Relaxed structures: I4/mmm MoSi2(001) on Pnma P2O5(100)

10 cells of MoSi2(001) on 3 of P2O5(100), with [120] along [001]; the film is strained by +2.5% and −0.8% in the plane and +0.1% along its normal. The learned potential PET-MAD placed the film on the substrate, for up to three pairs of terminations. DFT then relaxed up to 6 Å on each side of the interface, with the rest of the substrate held and the rest of the film rigid, and the same atoms of each slab alone.

The interface (30 Mo, 120 O, 48 P and 60 Si atoms), relaxed in r2SCAN+rVV10:
258
Lattice="0 7.0947 0 -14.6626 0 0 0 0 44.8" pbc="T T F"
O -11.012 6.561 6.915
O -6.124 6.561 6.915
O -1.236 6.561 6.915
P -10.997 5.934 8.208
P -6.109 5.934 8.208
P -1.222 5.934 8.208
O -14.657 4.971 8.49
O -12.212 4.96 8.507
O -9.769 4.971 8.49
O -7.324 4.96 8.507
O -4.882 4.971 8.49
O -2.437 4.96 8.507
O -10.997 2.228 8.615
O -6.11 2.228 8.615
O -1.222 2.228 8.615
P -13.44 4.912 9.497
P -8.553 4.912 9.497
P -3.665 4.912 9.497
O -10.995 6.874 9.492
O -6.108 6.874 9.492
O -1.22 6.874 9.492
P -10.998 1.339 9.751
P -6.11 1.339 9.751
P -1.223 1.339 9.751
O -13.445 3.374 9.849
O -8.558 3.374 9.849
O -3.67 3.374 9.849
O -13.443 5.878 10.572
O -8.556 5.878 10.572
O -3.668 5.878 10.572
O -14.655 1.429 10.741
O -12.229 1.428 10.74
O -9.767 1.429 10.741
O -7.342 1.428 10.74
O -4.88 1.429 10.741
O -2.454 1.428 10.74
P -13.442 2.371 11.059
P -8.555 2.371 11.059
P -3.667 2.371 11.059
O -10.997 4.155 11.409
O -6.11 4.155 11.409
O -1.222 4.155 11.409
O -13.442 2.894 12.416
O -8.554 2.894 12.416
O -3.667 2.894 12.416
P -10.996 4.648 12.778
P -6.109 4.648 12.778
P -1.221 4.648 12.778
O -12.212 5.58 13.126
O -9.782 5.58 13.126
O -7.324 5.58 13.126
O -4.895 5.58 13.126
O -2.436 5.58 13.126
O -0.007 5.58 13.126
O -10.997 1.127 13.209
O -6.109 1.127 13.209
O -1.222 1.127 13.209
O -10.997 3.616 13.957
O -6.109 3.616 13.957
O -1.222 3.616 13.957
P -13.441 5.626 14.106
P -8.553 5.626 14.106
P -3.666 5.626 14.106
P -10.997 2.079 14.29
P -6.109 2.079 14.29
P -1.222 2.079 14.29
O -13.441 0.069 14.439
O -8.553 0.069 14.439
O -3.666 0.069 14.439
O -13.441 4.675 15.187
O -8.553 4.675 15.187
O -3.666 4.675 15.187
O -14.655 2.033 15.27
O -12.226 2.033 15.27
O -9.768 2.033 15.27
O -7.338 2.033 15.27
O -4.88 2.033 15.27
O -2.451 2.033 15.27
P -13.441 1.107 15.611
P -8.553 1.107 15.611
P -3.666 1.107 15.611
O -10.997 6.475 15.939
O -6.109 6.475 15.939
O -1.222 6.475 15.939
O -13.441 0.62 16.98
O -8.553 0.62 16.98
O -3.666 0.62 16.98
P -10.997 5.988 17.308
P -6.109 5.988 17.308
P -1.222 5.988 17.308
O -12.212 5.062 17.649
O -9.782 5.062 17.649
O -7.324 5.062 17.649
O -4.895 5.062 17.649
O -2.436 5.062 17.649
O -0.007 5.062 17.649
O -10.997 2.42 17.732
O -6.109 2.42 17.732
O -1.222 2.42 17.732
O -10.997 7.026 18.48
O -6.109 7.026 18.48
O -1.222 7.026 18.48
P -13.441 5.016 18.629
P -8.553 5.016 18.629
P -3.666 5.016 18.629
P -10.997 1.468 18.813
P -6.109 1.468 18.813
P -1.222 1.468 18.813
O -13.441 3.479 18.962
O -8.553 3.479 18.962
O -3.666 3.479 18.962
O -13.441 5.967 19.71
O -8.553 5.967 19.71
O -3.666 5.967 19.71
O -14.655 1.515 19.793
O -12.226 1.515 19.793
O -9.768 1.515 19.793
O -7.338 1.515 19.793
O -4.88 1.515 19.793
O -2.451 1.515 19.793
P -13.441 2.446 20.141
P -8.553 2.446 20.142
P -3.666 2.446 20.142
O -10.991 4.167 20.477
O -6.111 4.165 20.479
O -1.222 4.159 20.478
O -13.438 2.941 21.511
O -8.552 2.94 21.511
O -3.665 2.941 21.511
P -10.986 4.698 21.832
P -6.107 4.696 21.834
P -1.218 4.693 21.832
O -12.2 5.644 22.141
O -9.779 5.65 22.14
O -7.314 5.648 22.147
O -4.893 5.643 22.137
O -2.426 5.644 22.143
O -0.007 5.642 22.137
O -10.987 1.203 22.327
O -6.113 1.206 22.334
O -1.221 1.204 22.328
O -10.979 3.705 23.05
O -6.102 3.707 23.056
O -1.212 3.703 23.053
P -13.436 5.74 23.12
P -8.549 5.745 23.13
P -3.663 5.742 23.123
O -13.44 0.214 23.347
O -8.551 0.216 23.365
O -3.667 0.215 23.352
P -10.99 2.168 23.403
P -6.117 2.17 23.411
P -1.224 2.166 23.405
O -13.438 4.862 24.264
O -8.553 4.859 24.269
O -3.663 4.862 24.266
O -12.229 2.125 24.381
O -9.785 2.099 24.419
O -7.344 2.122 24.4
O -4.899 2.099 24.416
O -2.454 2.116 24.394
O -0.01 2.094 24.412
P -13.434 1.135 24.644
P -8.553 1.133 24.67
P -3.667 1.134 24.652
O -13.41 0.448 25.91
O -8.535 0.448 25.934
O -3.652 0.435 25.909
Si -6.371 1.375 28.48
Si -9.311 2.785 28.482
Si -1.979 2.801 28.458
Si -12.23 4.224 28.467
Si -4.906 4.187 28.465
Si -7.834 5.624 28.506
Si -0.501 5.612 28.473
Si -10.777 7.04 28.491
Si -13.711 1.363 28.551
Si -3.439 7.046 28.565
Mo -8.574 0.659 29.685
Mo -1.242 0.659 29.662
Mo -11.504 2.079 29.659
Mo -4.175 2.081 29.677
Mo -14.438 3.502 29.671
Mo -7.106 3.488 29.671
Mo -10.038 4.923 29.669
Mo -2.704 4.912 29.674
Mo -12.969 6.329 29.683
Mo -5.642 6.332 29.658
Si -13.7 1.371 30.985
Si -6.374 1.367 30.962
Si -9.303 2.789 30.961
Si -1.971 2.788 30.955
Si -12.235 4.204 30.958
Si -4.91 4.207 30.957
Si -7.843 5.623 30.969
Si -0.51 5.624 30.961
Si -10.771 7.046 30.966
Si -3.443 7.042 30.992
Si -8.572 0.66 32.258
Si -1.24 0.659 32.259
Si -11.5 2.08 32.259
Si -4.173 2.083 32.259
Si -14.438 3.501 32.259
Si -7.105 3.494 32.258
Si -10.04 4.915 32.259
Si -2.707 4.91 32.259
Si -12.971 6.33 32.26
Si -5.644 6.332 32.259
Mo -13.704 1.368 33.551
Mo -6.373 1.368 33.551
Mo -9.305 2.787 33.551
Mo -1.974 2.787 33.551
Mo -12.238 4.206 33.551
Mo -4.907 4.206 33.551
Mo -7.839 5.625 33.551
Mo -0.508 5.625 33.551
Mo -10.772 7.044 33.551
Mo -3.44 7.044 33.551
Si -8.572 0.658 34.819
Si -1.241 0.658 34.819
Si -11.505 2.077 34.819
Si -4.173 2.077 34.819
Si -14.437 3.496 34.819
Si -7.106 3.496 34.819
Si -10.038 4.915 34.819
Si -2.707 4.915 34.819
Si -12.971 6.334 34.819
Si -5.639 6.334 34.819
Si -13.705 1.366 36.12
Si -6.373 1.366 36.12
Si -9.306 2.785 36.12
Si -1.974 2.785 36.12
Si -12.238 4.204 36.12
Si -4.907 4.204 36.12
Si -7.84 5.623 36.12
Si -0.508 5.623 36.12
Si -10.772 7.042 36.12
Si -3.441 7.042 36.12
Mo -8.573 0.656 37.377
Mo -1.242 0.656 37.377
Mo -11.506 2.075 37.377
Mo -4.174 2.075 37.377
Mo -14.438 3.494 37.377
Mo -7.107 3.494 37.377
Mo -10.039 4.913 37.377
Mo -2.708 4.913 37.377
Mo -12.972 6.332 37.377
Mo -5.641 6.332 37.377
Si -13.703 1.366 38.606
Si -6.371 1.366 38.606
Si -9.304 2.785 38.606
Si -1.972 2.785 38.606
Si -12.236 4.204 38.606
Si -4.905 4.204 38.606
Si -7.837 5.623 38.606
Si -0.506 5.623 38.606
Si -10.77 7.042 38.606
Si -3.439 7.042 38.606

The strained slab of I4/mmm MoSi2(001) alone (30 Mo and 60 Si atoms), relaxed in r2SCAN+rVV10:
90
Lattice="0 7.0947 0 -14.6626 0 0 0 0 24" pbc="T T F"
Si -13.688 1.363 6.945
Si -6.356 1.363 6.945
Si -9.289 2.782 6.945
Si -1.958 2.782 6.945
Si -12.221 4.201 6.945
Si -4.89 4.201 6.945
Si -7.822 5.62 6.945
Si -0.491 5.62 6.945
Si -10.755 7.039 6.945
Si -3.424 7.039 6.945
Mo -8.556 0.654 8.124
Mo -1.224 0.654 8.124
Mo -11.488 2.073 8.124
Mo -4.157 2.073 8.124
Mo -14.421 3.492 8.124
Mo -7.089 3.492 8.124
Mo -10.022 4.911 8.124
Mo -2.691 4.911 8.123
Mo -12.954 6.33 8.124
Mo -5.623 6.33 8.124
Si -13.688 1.363 9.418
Si -6.356 1.363 9.418
Si -9.289 2.782 9.418
Si -1.958 2.782 9.418
Si -12.221 4.201 9.418
Si -4.89 4.201 9.418
Si -7.822 5.62 9.418
Si -0.491 5.62 9.418
Si -10.755 7.039 9.418
Si -3.424 7.039 9.418
Si -8.556 0.654 10.711
Si -1.225 0.654 10.711
Si -11.489 2.073 10.711
Si -4.157 2.073 10.711
Si -14.421 3.492 10.711
Si -7.09 3.492 10.711
Si -10.022 4.911 10.711
Si -2.691 4.911 10.711
Si -12.955 6.33 10.711
Si -5.623 6.33 10.711
Mo -13.688 1.363 12.004
Mo -6.357 1.363 12.004
Mo -9.289 2.782 12.004
Mo -1.958 2.782 12.004
Mo -12.222 4.201 12.004
Mo -4.891 4.201 12.004
Mo -7.823 5.62 12.004
Mo -0.492 5.62 12.004
Mo -10.755 7.039 12.004
Mo -3.424 7.039 12.004
Si -8.556 0.654 13.272
Si -1.225 0.654 13.272
Si -11.489 2.073 13.272
Si -4.157 2.073 13.272
Si -14.421 3.492 13.272
Si -7.09 3.492 13.272
Si -10.022 4.911 13.272
Si -2.691 4.911 13.272
Si -12.955 6.33 13.272
Si -5.623 6.33 13.272
Si -13.688 1.362 14.572
Si -6.357 1.362 14.572
Si -9.29 2.781 14.572
Si -1.958 2.781 14.572
Si -12.222 4.2 14.572
Si -4.891 4.2 14.572
Si -7.823 5.619 14.572
Si -0.492 5.619 14.572
Si -10.756 7.037 14.572
Si -3.425 7.037 14.572
Mo -8.557 0.651 15.829
Mo -1.226 0.651 15.829
Mo -11.49 2.07 15.829
Mo -4.158 2.07 15.829
Mo -14.422 3.489 15.829
Mo -7.091 3.489 15.829
Mo -10.023 4.908 15.829
Mo -2.692 4.908 15.829
Mo -12.956 6.327 15.829
Mo -5.625 6.327 15.829
Si -13.686 1.361 17.058
Si -6.355 1.361 17.058
Si -9.288 2.78 17.058
Si -1.956 2.78 17.058
Si -12.22 4.199 17.058
Si -4.889 4.199 17.058
Si -7.821 5.618 17.058
Si -0.49 5.618 17.058
Si -10.754 7.037 17.058
Si -3.422 7.037 17.058
